Relaxed structures: BaPbGe2O6

The amount of Al in BaPbGe2O6 was varied, by putting it in place of one Ge atom in cells of 40 and 20 atoms. In each cell the atoms and the lattice relaxed.

Al substituting for Ge in BaPbGe2O6 (P4/mmm), 12.5% Al, relaxed in PBEsol (Quantum ESPRESSO):
{"group": "Fmmm", "cell": {"a": 10.947, "b": 10.952, "c": 15.532}, "sites": [["Al", "4b", 0, 0, 0.5], ["Ba", "16n", 0.2499, 0, 0.3752], ["Ge", "4a", 0, 0, 0], ["Ge", "8e", 0.25, 0.25, 0], ["Ge", "8f", 0.25, 0.25, 0.25], ["Ge", "8i", 0, 0, 0.2514], ["O", "8i", 0, 0, 0.126], ["O", "8i", 0, 0, 0.3741], ["O", "16j", 0.25, 0.25, 0.1258], ["O", "16o", 0.1223, 0.1257, 0], ["O", "16o", 0.1253, 0.1294, 0.5], ["O", "32p", 0.1236, 0.1269, 0.2502], ["Pb", "16m", 0, 0.2476, 0.3763]]}

Al substituting for Ge in BaPbGe2O6 (P4/mmm), 25% Al, relaxed in PBEsol (Quantum ESPRESSO):
{"group": "Fmmm", "cell": {"a": 7.758, "b": 10.936, "c": 10.947}, "sites": [["Al", "4a", 0, 0, 0], ["Ba", "8e", 0.25, 0.25, 0], ["Ge", "4b", 0, 0, 0.5], ["Ge", "8c", 0, 0.25, 0.25], ["O", "8f", 0.25, 0.25, 0.25], ["O", "8g", 0.2465, 0, 0.5], ["O", "16m", 0, 0.123, 0.3729], ["O", "16m", 0, 0.1247, 0.1288], ["Pb", "8d", 0.25, 0, 0.25]]}
